Relaxed structures from a DFT study of B at the Σ3 (110) twist grain boundary in bcc Mo

They can include metastable forms and reference structures, such as a clean host or a free molecule. Learned potentials proposed many of the starting structures, and made any amorphous part.

A periodic cell (1 B and 156 Mo atoms), relaxed in r2SCAN with the first 24 atoms held:
157
Lattice="7.7178 5.4573 0 -7.7178 5.4573 0 -1.2939 -1.0299 29.1011" pbc="T T T"
Mo -3.859 4.106 0.008
Mo 3.859 4.106 0.008
Mo -3.859 6.834 0.008
Mo 3.859 6.834 0.008
Mo -1.278 2.285 0.075
Mo 1.276 3.164 0.08
Mo -1.278 5.014 0.075
Mo 6.44 5.014 0.075
Mo -6.442 5.892 0.08
Mo 1.276 5.893 0.08
Mo -1.278 7.742 0.075
Mo 1.276 8.621 0.08
Mo -3.873 1.317 26.81
Mo 1.288 2.204 26.816
Mo -3.873 4.046 26.81
Mo 3.845 4.046 26.81
Mo -6.43 4.932 26.816
Mo 1.288 4.933 26.816
Mo -3.873 6.774 26.81
Mo 1.288 7.661 26.816
Mo -1.293 0.379 26.88
Mo -1.293 3.108 26.88
Mo -1.293 5.836 26.88
Mo -1.293 8.565 26.88
Mo 0.001 1.374 2.279
Mo 2.576 2.289 2.265
Mo -2.573 3.193 2.267
Mo 0.002 4.102 2.279
Mo -5.142 5.018 2.265
Mo 2.577 5.018 2.265
Mo -2.572 5.922 2.267
Mo 5.145 5.922 2.267
Mo 0.002 6.831 2.279
Mo 2.576 7.746 2.266
Mo -2.572 8.65 2.266
Mo 0.001 9.56 2.279
Mo -1.285 2.3 4.489
Mo 1.291 3.204 4.487
Mo -3.856 4.115 4.483
Mo 3.862 4.115 4.482
Mo -1.285 5.029 4.489
Mo 6.433 5.029 4.488
Mo -6.427 5.932 4.487
Mo 1.291 5.932 4.488
Mo -3.856 6.844 4.482
Mo 3.862 6.844 4.483
Mo -1.285 7.757 4.489
Mo 1.291 8.661 4.488
Mo 0.003 1.4 6.71
Mo 2.58 2.307 6.712
Mo -2.571 3.218 6.709
Mo 0.004 4.128 6.712
Mo -5.138 5.035 6.713
Mo 2.579 5.038 6.713
Mo -2.571 5.947 6.71
Mo 5.147 5.948 6.709
Mo 0.004 6.857 6.712
Mo 2.579 7.765 6.714
Mo -2.57 8.676 6.709
Mo 0.004 9.585 6.712
Mo -1.281 2.323 8.938
Mo 1.29 3.228 8.929
Mo -3.853 4.137 8.94
Mo 3.865 4.14 8.937
Mo -1.281 5.051 8.937
Mo 6.439 5.053 8.934
Mo -6.425 5.955 8.932
Mo 1.293 5.957 8.934
Mo -3.853 6.865 8.934
Mo 3.865 6.87 8.94
Mo -1.279 7.779 8.938
Mo 1.292 8.684 8.934
Mo 0.005 1.426 11.149
Mo 2.578 2.326 11.138
Mo -2.56 8.698 11.141
Mo -2.568 3.237 11.165
Mo 0.004 4.164 11.15
Mo -5.145 5.05 11.155
Mo 2.58 5.064 11.15
Mo -2.569 5.963 11.159
Mo 5.155 5.972 11.152
Mo 0.011 6.886 11.155
Mo 2.578 7.786 11.166
Mo 0.011 9.615 11.15
Mo 1.259 3.258 13.309
Mo 6.455 5.101 13.349
Mo -3.819 6.839 13.328
Mo -1.289 2.375 13.368
Mo -3.857 4.111 13.412
Mo 3.89 4.157 13.364
Mo -1.262 5.108 13.377
Mo -6.428 5.981 13.37
Mo 1.291 5.984 13.392
Mo 3.868 6.846 13.407
Mo -1.258 7.832 13.35
Mo 1.289 8.705 13.388
Mo 2.69 2.629 15.352
Mo -0.03 1.224 15.676
Mo -2.585 2.099 15.73
Mo -5.149 2.936 15.743
Mo 0.027 3.962 15.706
Mo -2.572 4.803 15.714
Mo 5.119 4.815 15.701
Mo -5.142 5.557 15.711
Mo 0.001 6.702 15.701
Mo -2.523 7.512 15.703
Mo -0.023 9.434 15.681
Mo 2.572 5.7 15.752
B 1.958 3.866 16.755
Mo -1.308 0.32 17.937
Mo 1.268 2.136 17.919
Mo 3.821 3.943 17.926
Mo -6.458 4.858 17.949
Mo -3.881 6.665 17.92
Mo -1.308 8.507 17.946
Mo -1.308 3.05 17.958
Mo -3.875 3.936 17.957
Mo -1.355 5.789 17.968
Mo 3.841 6.677 17.965
Mo 1.252 7.649 17.965
Mo 1.131 5.059 18.179
Mo -0.03 1.247 20.173
Mo -2.589 2.158 20.177
Mo -5.167 3.075 20.181
Mo 2.54 3.074 20.174
Mo -0.049 3.965 20.217
Mo -2.608 4.896 20.181
Mo 5.125 4.889 20.176
Mo -5.172 5.805 20.155
Mo 2.566 5.819 20.22
Mo -0.059 6.754 20.221
Mo -2.612 7.631 20.166
Mo -0.032 9.45 20.171
Mo -1.305 0.361 22.411
Mo -3.873 1.274 22.411
Mo 1.266 2.171 22.406
Mo -1.31 3.085 22.416
Mo -3.881 4.004 22.403
Mo 3.842 4 22.405
Mo -6.455 4.907 22.403
Mo 1.258 4.909 22.418
Mo -1.313 5.822 22.415
Mo -3.882 6.734 22.399
Mo 1.26 7.641 22.414
Mo -1.314 8.555 22.417
Mo -0.016 1.287 24.624
Mo -2.586 2.192 24.623
Mo -5.161 3.108 24.614
Mo 2.556 3.104 24.611
Mo -7.734 4.019 24.625
Mo -0.018 4.016 24.626
Mo -2.587 4.921 24.625
Mo 5.133 4.919 24.625
Mo -5.16 5.834 24.613
Mo 2.557 5.834 24.615
Mo -0.018 6.748 24.628
Mo -2.586 7.648 24.625

A periodic cell (1 B and 155 Mo atoms), relaxed in r2SCAN with the first 24 atoms held:
156
Lattice="7.7178 5.4573 0 -7.7178 5.4573 0 -1.2939 -1.0299 29.1011" pbc="T T T"
Mo -3.859 4.106 0.008
Mo 3.859 4.106 0.008
Mo -3.859 6.834 0.008
Mo 3.859 6.834 0.008
Mo -1.278 2.285 0.075
Mo 1.276 3.164 0.08
Mo -1.278 5.014 0.075
Mo 6.44 5.014 0.075
Mo -6.442 5.892 0.08
Mo 1.276 5.893 0.08
Mo -1.278 7.742 0.075
Mo 1.276 8.621 0.08
Mo -3.873 1.317 26.81
Mo 1.288 2.204 26.816
Mo -3.873 4.046 26.81
Mo 3.845 4.046 26.81
Mo -6.43 4.932 26.816
Mo 1.288 4.933 26.816
Mo -3.873 6.774 26.81
Mo 1.288 7.661 26.816
Mo -1.293 0.379 26.88
Mo -1.293 3.108 26.88
Mo -1.293 5.836 26.88
Mo -1.293 8.565 26.88
Mo -0.006 1.365 2.292
Mo 2.57 2.279 2.279
Mo -2.579 3.184 2.278
Mo -0.005 4.093 2.291
Mo -5.15 5.008 2.279
Mo 2.569 5.008 2.279
Mo -2.579 5.912 2.278
Mo 5.139 5.912 2.277
Mo -0.006 6.822 2.292
Mo 2.569 7.736 2.279
Mo -2.579 8.641 2.279
Mo -0.005 9.549 2.291
Mo -1.297 2.28 4.512
Mo 1.279 3.185 4.512
Mo -3.868 4.096 4.506
Mo 3.85 4.098 4.504
Mo -1.298 5.008 4.512
Mo 6.42 5.008 4.511
Mo -6.44 5.912 4.51
Mo 1.277 5.912 4.512
Mo -3.869 6.825 4.507
Mo 3.849 6.826 4.507
Mo -1.297 7.737 4.512
Mo 1.278 8.641 4.512
Mo -0.015 1.371 6.743
Mo 2.56 2.279 6.742
Mo -2.591 3.191 6.746
Mo -0.015 4.099 6.748
Mo -5.158 5.008 6.748
Mo 2.559 5.01 6.748
Mo -2.59 5.917 6.746
Mo 5.128 5.92 6.744
Mo -0.015 6.826 6.747
Mo 2.56 7.737 6.747
Mo -2.591 8.647 6.745
Mo -0.014 9.555 6.745
Mo -1.307 2.288 8.98
Mo 1.267 3.192 8.974
Mo -3.876 4.103 8.988
Mo 3.837 4.1 8.978
Mo -1.31 5.013 8.988
Mo 6.414 5.016 8.973
Mo -6.447 5.92 8.975
Mo 1.265 5.918 8.983
Mo -3.877 6.827 8.988
Mo 3.841 6.833 8.986
Mo -1.308 7.738 8.981
Mo 1.267 8.641 8.983
Mo -0.014 1.374 11.187
Mo 2.548 2.29 11.21
Mo -2.597 3.202 11.233
Mo -0.039 4.103 11.214
Mo -5.161 5.015 11.214
Mo 2.545 5.017 11.208
Mo -2.594 5.916 11.234
Mo 5.121 5.917 11.194
Mo -0.042 6.816 11.221
Mo 2.558 7.754 11.216
Mo -2.596 8.652 11.195
Mo -0.017 9.562 11.189
Mo -1.282 2.277 13.372
Mo 1.228 3.209 13.415
Mo 6.431 5.038 13.385
Mo -6.446 5.909 13.407
Mo 1.24 5.909 13.392
Mo -3.909 6.856 13.442
Mo -1.296 7.775 13.402
Mo 1.269 8.638 13.399
Mo -3.855 4.103 13.536
Mo 3.841 4.095 13.452
Mo 3.844 6.816 13.465
Mo -1.395 5.036 13.592
Mo -0.017 1.318 15.678
Mo -2.589 2.26 15.739
Mo 2.582 3.088 15.744
Mo -0.068 4.088 15.677
Mo 5.132 4.922 15.729
Mo 2.579 5.832 15.74
Mo 0.028 6.798 15.702
Mo -2.576 7.604 15.732
Mo 0.001 9.507 15.676
Mo -5.097 3.141 15.759
Mo -5.106 5.817 15.759
B -2.734 4.659 15.992
Mo -1.295 0.384 17.919
Mo 1.276 2.21 17.921
Mo -1.311 3.147 17.893
Mo 3.857 4.015 17.928
Mo -6.438 4.948 17.931
Mo 1.282 4.935 17.928
Mo -1.295 5.824 17.907
Mo -3.829 6.715 17.892
Mo 3.86 6.742 17.94
Mo 1.283 7.674 17.94
Mo -1.288 8.569 17.922
Mo -3.864 4.016 17.963
Mo -0.016 1.311 20.131
Mo 2.577 3.097 20.133
Mo -0.005 4.026 20.145
Mo 5.143 4.937 20.149
Mo -0.006 6.753 20.143
Mo -2.574 7.662 20.145
Mo -0.008 9.483 20.147
Mo -2.576 2.206 20.156
Mo -5.159 3.108 20.161
Mo -2.571 4.94 20.157
Mo -5.156 5.843 20.155
Mo 2.563 5.837 20.15
Mo -1.291 0.386 22.389
Mo -3.863 1.3 22.384
Mo 1.276 2.204 22.383
Mo -1.292 3.118 22.391
Mo -3.865 4.029 22.387
Mo 3.853 4.028 22.381
Mo -6.439 4.936 22.378
Mo 1.276 4.931 22.375
Mo -1.294 5.845 22.391
Mo -3.863 6.758 22.386
Mo 1.276 7.66 22.387
Mo -1.291 8.572 22.387
Mo -0.008 1.301 24.61
Mo -2.576 2.205 24.612
Mo -5.154 3.12 24.599
Mo 2.565 3.121 24.599
Mo -7.728 4.032 24.616
Mo -0.008 4.032 24.613
Mo -2.576 4.935 24.61
Mo 5.142 4.933 24.61
Mo -5.154 5.849 24.601
Mo 2.566 5.846 24.605
Mo -0.007 6.759 24.611
Mo -2.578 7.662 24.612

A periodic cell (156 Mo atoms), relaxed in r2SCAN with the first 24 atoms held:
156
Lattice="7.7178 5.4573 0 -7.7178 5.4573 0 -1.2939 -1.0299 29.1011" pbc="T T T"
Mo -3.859 4.106 0.008
Mo 3.859 4.106 0.008
Mo -3.859 6.834 0.008
Mo 3.859 6.834 0.008
Mo -1.278 2.285 0.075
Mo 1.276 3.164 0.08
Mo -1.278 5.014 0.075
Mo 6.44 5.014 0.075
Mo -6.442 5.892 0.08
Mo 1.276 5.893 0.08
Mo -1.278 7.742 0.075
Mo 1.276 8.621 0.08
Mo -3.873 1.317 26.81
Mo 1.288 2.204 26.816
Mo -3.873 4.046 26.81
Mo 3.845 4.046 26.81
Mo -6.43 4.932 26.816
Mo 1.288 4.933 26.816
Mo -3.873 6.774 26.81
Mo 1.288 7.661 26.816
Mo -1.293 0.379 26.88
Mo -1.293 3.108 26.88
Mo -1.293 5.836 26.88
Mo -1.293 8.565 26.88
Mo 0 1.359 2.286
Mo 2.575 2.274 2.272
Mo -2.573 3.178 2.272
Mo 0 4.088 2.286
Mo -5.143 5.003 2.273
Mo 2.575 5.003 2.273
Mo -2.573 5.907 2.272
Mo 5.144 5.907 2.273
Mo 0 6.817 2.286
Mo 2.575 7.732 2.273
Mo -2.573 8.635 2.272
Mo 0 9.545 2.286
Mo -1.288 2.272 4.501
Mo 1.288 3.176 4.5
Mo -3.859 4.088 4.495
Mo 3.859 4.088 4.495
Mo -1.287 5 4.501
Mo 6.43 5 4.501
Mo -6.43 5.904 4.5
Mo 1.288 5.904 4.5
Mo -3.859 6.817 4.495
Mo 3.859 6.817 4.495
Mo -1.288 7.729 4.501
Mo 1.288 8.633 4.5
Mo -0.001 1.358 6.73
Mo 2.575 2.267 6.731
Mo -2.576 3.178 6.729
Mo -0.001 4.087 6.73
Mo -5.143 4.995 6.731
Mo 2.575 4.995 6.731
Mo -2.576 5.907 6.729
Mo 5.142 5.907 6.729
Mo -0.001 6.815 6.73
Mo 2.575 7.724 6.731
Mo -2.576 8.635 6.729
Mo -0.001 9.544 6.73
Mo -1.289 2.269 8.959
Mo 1.286 3.173 8.958
Mo -3.86 4.085 8.964
Mo 3.857 4.085 8.964
Mo -1.289 4.998 8.959
Mo 6.429 4.998 8.959
Mo -6.432 5.902 8.958
Mo 1.286 5.902 8.958
Mo -3.86 6.814 8.964
Mo 3.857 6.814 8.964
Mo -1.289 7.727 8.959
Mo 1.286 8.63 8.958
Mo -0.002 1.358 11.174
Mo 2.572 2.268 11.187
Mo -2.576 3.172 11.187
Mo -0.002 4.086 11.174
Mo -5.146 4.996 11.187
Mo 2.572 4.996 11.187
Mo -2.576 5.901 11.187
Mo 5.142 5.901 11.187
Mo -0.002 6.815 11.174
Mo 2.572 7.725 11.187
Mo -2.576 8.629 11.187
Mo -0.002 9.544 11.173
Mo -1.278 2.285 13.38
Mo 1.276 3.161 13.385
Mo -1.278 5.014 13.38
Mo 6.44 5.013 13.38
Mo -6.442 5.89 13.385
Mo 1.276 5.89 13.385
Mo -1.278 7.742 13.38
Mo 1.276 8.618 13.385
Mo -3.86 4.072 13.45
Mo 3.858 4.071 13.45
Mo -3.86 6.8 13.45
Mo 3.857 6.8 13.45
Mo -0.004 1.308 15.681
Mo -2.586 2.212 15.745
Mo -0.005 4.037 15.681
Mo -2.586 4.941 15.744
Mo 5.132 4.941 15.744
Mo -0.004 6.766 15.681
Mo -2.586 7.669 15.745
Mo -0.004 9.495 15.681
Mo -5.142 3.1 15.751
Mo 2.576 3.1 15.751
Mo -5.142 5.828 15.751
Mo 2.575 5.829 15.751
Mo -1.289 0.385 17.943
Mo 1.279 2.21 17.943
Mo -1.29 3.113 17.943
Mo -6.439 4.939 17.943
Mo 1.279 4.939 17.943
Mo -1.289 5.842 17.943
Mo 1.279 7.668 17.943
Mo -1.289 8.57 17.943
Mo -3.862 4.024 17.954
Mo 3.855 4.024 17.954
Mo -3.863 6.752 17.954
Mo 3.855 6.752 17.954
Mo -0.006 1.298 20.16
Mo -2.575 2.21 20.166
Mo -5.152 3.114 20.165
Mo 2.566 3.114 20.165
Mo -0.006 4.027 20.16
Mo -2.575 4.939 20.166
Mo 5.143 4.939 20.166
Mo -5.152 5.842 20.165
Mo 2.566 5.842 20.165
Mo -0.006 6.755 20.16
Mo -2.575 7.668 20.166
Mo -0.007 9.484 20.16
Mo -1.291 0.388 22.401
Mo -3.864 1.301 22.395
Mo 1.277 2.205 22.395
Mo -1.291 3.117 22.401
Mo -3.863 4.03 22.396
Mo 3.854 4.03 22.395
Mo -6.441 4.933 22.395
Mo 1.277 4.933 22.395
Mo -1.291 5.846 22.401
Mo -3.864 6.759 22.396
Mo 1.277 7.662 22.395
Mo -1.291 8.574 22.401
Mo -0.008 1.302 24.618
Mo -2.577 2.205 24.618
Mo -5.153 3.12 24.607
Mo 2.565 3.12 24.607
Mo -7.726 4.031 24.618
Mo -0.008 4.031 24.618
Mo -2.577 4.934 24.618
Mo 5.141 4.934 24.617
Mo -5.153 5.849 24.607
Mo 2.565 5.849 24.607
Mo -0.008 6.759 24.617
Mo -2.577 7.663 24.618

A slab (1 B and 156 Mo atoms), relaxed in r2SCAN with the first 24 atoms held:
157
Lattice="7.7178 5.4573 0 -7.7178 5.4573 0 0 0 39.62" pbc="T T F"
Mo 1.286 2.173 17.513
Mo -3.873 4.019 17.513
Mo 3.845 4.019 17.513
Mo -6.432 4.901 17.513
Mo 1.286 4.902 17.513
Mo -3.873 6.747 17.513
Mo 3.845 6.748 17.513
Mo 1.286 7.63 17.513
Mo -1.294 3.096 17.575
Mo -1.294 5.824 17.575
Mo 6.424 5.825 17.575
Mo -1.294 8.553 17.575
Mo 2.565 3.096 19.814
Mo -5.153 5.824 19.814
Mo 2.565 5.825 19.814
Mo 2.565 8.553 19.814
Mo -0.017 2.171 19.882
Mo -2.57 4.021 19.882
Mo 5.148 4.021 19.882
Mo -0.017 4.9 19.882
Mo -2.57 6.75 19.882
Mo 5.148 6.75 19.882
Mo -0.017 7.628 19.882
Mo -0.017 10.357 19.882
Mo -0.005 1.279 6.501
Mo -2.577 2.186 6.501
Mo 2.568 3.097 6.501
Mo -0.005 4.008 6.501
Mo -2.577 4.914 6.501
Mo 5.141 4.914 6.501
Mo -5.15 5.825 6.501
Mo 2.568 5.825 6.501
Mo -0.005 6.736 6.501
Mo -2.577 7.643 6.501
Mo 2.568 8.554 6.501
Mo -0.005 9.465 6.501
Mo 1.281 2.187 8.619
Mo -1.291 3.097 8.621
Mo -3.864 4.006 8.619
Mo 3.854 4.006 8.619
Mo -6.436 4.916 8.619
Mo 1.281 4.916 8.619
Mo -1.291 5.825 8.621
Mo 6.427 5.825 8.621
Mo -3.864 6.735 8.619
Mo 3.854 6.735 8.619
Mo 1.281 7.644 8.619
Mo -1.291 8.554 8.621
Mo -0.006 1.277 10.858
Mo -2.577 2.187 10.858
Mo 2.567 3.096 10.859
Mo -0.006 4.006 10.858
Mo -2.577 4.916 10.858
Mo 5.141 4.916 10.858
Mo -5.15 5.825 10.859
Mo 2.567 5.825 10.859
Mo -0.006 6.734 10.858
Mo -2.577 7.645 10.858
Mo 2.567 8.554 10.859
Mo -0.006 9.463 10.858
Mo 1.279 2.184 13.091
Mo -1.292 3.096 13.097
Mo -3.863 4.009 13.091
Mo 3.855 4.009 13.091
Mo -6.439 4.913 13.091
Mo 1.279 4.913 13.091
Mo -1.292 5.825 13.097
Mo 6.426 5.825 13.097
Mo -3.863 6.738 13.091
Mo 3.855 6.737 13.091
Mo 1.279 7.641 13.091
Mo -1.292 8.554 13.097
Mo -0.008 1.28 15.316
Mo -2.577 2.184 15.316
Mo 2.566 3.096 15.304
Mo -0.008 4.008 15.316
Mo -2.577 4.913 15.316
Mo 5.14 4.913 15.316
Mo -5.152 5.825 15.305
Mo 2.566 5.825 15.305
Mo -0.008 6.737 15.316
Mo -2.577 7.641 15.316
Mo 2.566 8.553 15.305
Mo -0.008 9.465 15.316
Mo 1.281 1.28 22.077
Mo -1.294 3.096 22.089
Mo 1.281 4.008 22.078
Mo -3.868 4.913 22.078
Mo 3.849 4.912 22.077
Mo -1.293 5.825 22.09
Mo 6.424 5.825 22.091
Mo 1.281 6.737 22.077
Mo -3.868 7.641 22.079
Mo 3.849 7.641 22.078
Mo -1.293 8.555 22.089
Mo 1.282 9.465 22.079
Mo -0.006 2.184 24.307
Mo 2.565 3.095 24.301
Mo -2.582 4.008 24.302
Mo 5.136 4.009 24.307
Mo -0.006 4.913 24.303
Mo -5.152 5.825 24.301
Mo 2.565 5.824 24.3
Mo -2.581 6.739 24.303
Mo 5.135 6.736 24.304
Mo -0.006 7.641 24.307
Mo 2.565 8.553 24.297
Mo -0.005 10.371 24.306
Mo 1.28 1.276 26.536
Mo -1.29 3.093 26.532
Mo 1.282 4.005 26.537
Mo -3.872 4.92 26.532
Mo 3.85 4.915 26.536
Mo -1.296 5.822 26.536
Mo 6.425 5.824 26.537
Mo 1.28 6.734 26.532
Mo -3.869 7.647 26.537
Mo 3.852 7.648 26.536
Mo -1.295 8.556 26.536
Mo 1.278 9.463 26.537
Mo -0.011 2.187 28.762
Mo 2.564 3.096 28.765
Mo -2.58 4.007 28.772
Mo 5.138 4.006 28.767
Mo -0.004 4.92 28.759
Mo -5.15 5.825 28.761
Mo 2.564 5.823 28.762
Mo -2.575 6.746 28.765
Mo 5.133 6.725 28.764
Mo -0.008 7.646 28.764
Mo 2.56 8.55 28.758
Mo -0.008 10.373 28.767
Mo 1.278 1.278 30.988
Mo -1.319 3.113 30.965
Mo 1.272 4.005 31.012
Mo -3.842 4.9 30.966
Mo 3.84 4.894 31.021
Mo -1.285 5.843 31.001
Mo 6.417 5.825 31.015
Mo 1.278 6.735 31.001
Mo -3.861 7.644 31.017
Mo 3.841 7.627 31.002
Mo -1.282 8.576 31.02
Mo 1.285 9.466 31.012
Mo -0.074 2.232 33.13
Mo -2.581 4.007 33.079
Mo 0.006 4.939 33.134
Mo -5.088 5.78 33.132
Mo 2.558 5.803 33.138
Mo 5.118 6.707 33.137
Mo -2.562 6.764 33.137
Mo -0.001 7.667 33.138
Mo 2.551 8.53 33.135
Mo 2.521 3.04 33.249
Mo 5.137 4.007 33.153
Mo 0.036 10.431 33.247
B 1.279 1.28 34.39

A slab (1 B and 155 Mo atoms), relaxed in r2SCAN with the first 24 atoms held:
156
Lattice="7.7178 5.4573 0 -7.7178 5.4573 0 0 0 39.62" pbc="T T F"
Mo 1.286 2.173 17.513
Mo -3.873 4.019 17.513
Mo 3.845 4.019 17.513
Mo -6.432 4.901 17.513
Mo 1.286 4.902 17.513
Mo -3.873 6.747 17.513
Mo 3.845 6.748 17.513
Mo 1.286 7.63 17.513
Mo -1.294 3.096 17.575
Mo -1.294 5.824 17.575
Mo 6.424 5.825 17.575
Mo -1.294 8.553 17.575
Mo 2.565 3.096 19.814
Mo -5.153 5.824 19.814
Mo 2.565 5.825 19.814
Mo 2.565 8.553 19.814
Mo -0.017 2.171 19.882
Mo -2.57 4.021 19.882
Mo 5.148 4.021 19.882
Mo -0.017 4.9 19.882
Mo -2.57 6.75 19.882
Mo 5.148 6.75 19.882
Mo -0.017 7.628 19.882
Mo -0.017 10.357 19.882
Mo -0.006 1.278 6.5
Mo -2.578 2.184 6.5
Mo 2.567 3.096 6.501
Mo -0.006 4.007 6.5
Mo -2.578 4.913 6.5
Mo 5.14 4.913 6.5
Mo -5.151 5.824 6.501
Mo 2.567 5.824 6.501
Mo -0.006 6.735 6.5
Mo -2.578 7.642 6.5
Mo 2.567 8.553 6.501
Mo -0.006 9.464 6.5
Mo 1.28 2.186 8.619
Mo -1.292 3.096 8.621
Mo -3.865 4.005 8.619
Mo 3.853 4.005 8.619
Mo -6.437 4.915 8.619
Mo 1.28 4.915 8.619
Mo -1.292 5.824 8.621
Mo 6.426 5.824 8.621
Mo -3.865 6.734 8.619
Mo 3.853 6.734 8.619
Mo 1.28 7.643 8.619
Mo -1.292 8.553 8.621
Mo -0.007 1.276 10.858
Mo -2.577 2.186 10.858
Mo 2.567 3.096 10.859
Mo -0.007 4.005 10.858
Mo -2.578 4.915 10.858
Mo 5.14 4.915 10.858
Mo -5.151 5.824 10.859
Mo 2.567 5.824 10.859
Mo -0.007 6.733 10.858
Mo -2.578 7.644 10.858
Mo 2.567 8.553 10.859
Mo -0.007 9.462 10.858
Mo 1.278 2.183 13.091
Mo -1.293 3.096 13.097
Mo -3.864 4.008 13.09
Mo 3.854 4.008 13.09
Mo -6.439 4.912 13.091
Mo 1.278 4.912 13.091
Mo -1.293 5.824 13.097
Mo 6.425 5.824 13.097
Mo -3.864 6.737 13.091
Mo 3.854 6.737 13.09
Mo 1.278 7.641 13.09
Mo -1.293 8.553 13.097
Mo -0.008 1.279 15.316
Mo -2.578 2.184 15.316
Mo 2.566 3.096 15.305
Mo -0.008 4.008 15.316
Mo -2.578 4.913 15.316
Mo 5.14 4.912 15.316
Mo -5.152 5.824 15.305
Mo 2.566 5.824 15.304
Mo -0.008 6.736 15.316
Mo -2.578 7.641 15.316
Mo 2.566 8.553 15.304
Mo -0.008 9.465 15.316
Mo 1.283 1.277 22.077
Mo -1.291 3.094 22.087
Mo 1.283 4.005 22.079
Mo -3.866 4.911 22.077
Mo 3.852 4.911 22.076
Mo -1.292 5.823 22.09
Mo 6.427 5.823 22.092
Mo 1.283 6.734 22.078
Mo -3.867 7.64 22.08
Mo 3.852 7.64 22.079
Mo -1.292 8.55 22.087
Mo 1.283 9.464 22.08
Mo -0.001 2.18 24.308
Mo 2.57 3.095 24.296
Mo -2.578 4.005 24.308
Mo 5.14 4.005 24.308
Mo -0.002 4.908 24.305
Mo -5.15 5.822 24.301
Mo 2.568 5.822 24.3
Mo -2.578 6.734 24.305
Mo 5.139 6.733 24.306
Mo -0.001 7.638 24.307
Mo 2.569 8.55 24.299
Mo -0.004 10.363 24.302
Mo 1.285 1.271 26.526
Mo -1.29 3.09 26.534
Mo 1.286 4 26.539
Mo -3.864 4.909 26.534
Mo 3.854 4.911 26.538
Mo -1.288 5.821 26.534
Mo 6.429 5.82 26.538
Mo 1.286 6.729 26.532
Mo -3.864 7.64 26.537
Mo 3.856 7.64 26.536
Mo -1.288 8.549 26.534
Mo 1.286 9.459 26.538
Mo 0 2.176 28.764
Mo 2.565 3.084 28.765
Mo -2.572 4.001 28.755
Mo 5.142 3.999 28.766
Mo 0.002 4.907 28.753
Mo -5.148 5.821 28.765
Mo 2.577 5.825 28.777
Mo -2.58 6.732 28.756
Mo 5.144 6.73 28.765
Mo -0.003 7.636 28.766
Mo 2.571 8.544 28.761
Mo 0 10.371 28.764
Mo 1.281 1.265 31.023
Mo -1.29 3.101 30.994
Mo 1.281 4.001 31.006
Mo -3.852 4.901 30.992
Mo 3.853 4.906 31.007
Mo -1.286 5.819 30.973
Mo 6.417 5.81 31.016
Mo 1.29 6.72 31.002
Mo -3.852 7.639 31.019
Mo 3.874 7.664 31.035
Mo -1.294 8.548 31.009
Mo 1.282 9.446 31.011
B -2.28 4.401 32.669
Mo 0.014 2.159 33.106
Mo 2.587 3.115 33.131
Mo 5.152 4.012 33.145
Mo -0.056 4.892 33.105
Mo -5.178 5.811 33.107
Mo 2.569 5.806 33.129
Mo -2.572 6.641 33.104
Mo 5.138 6.7 33.094
Mo 0.006 7.641 33.116
Mo 2.539 8.542 33.101
Mo -0.011 10.348 33.136
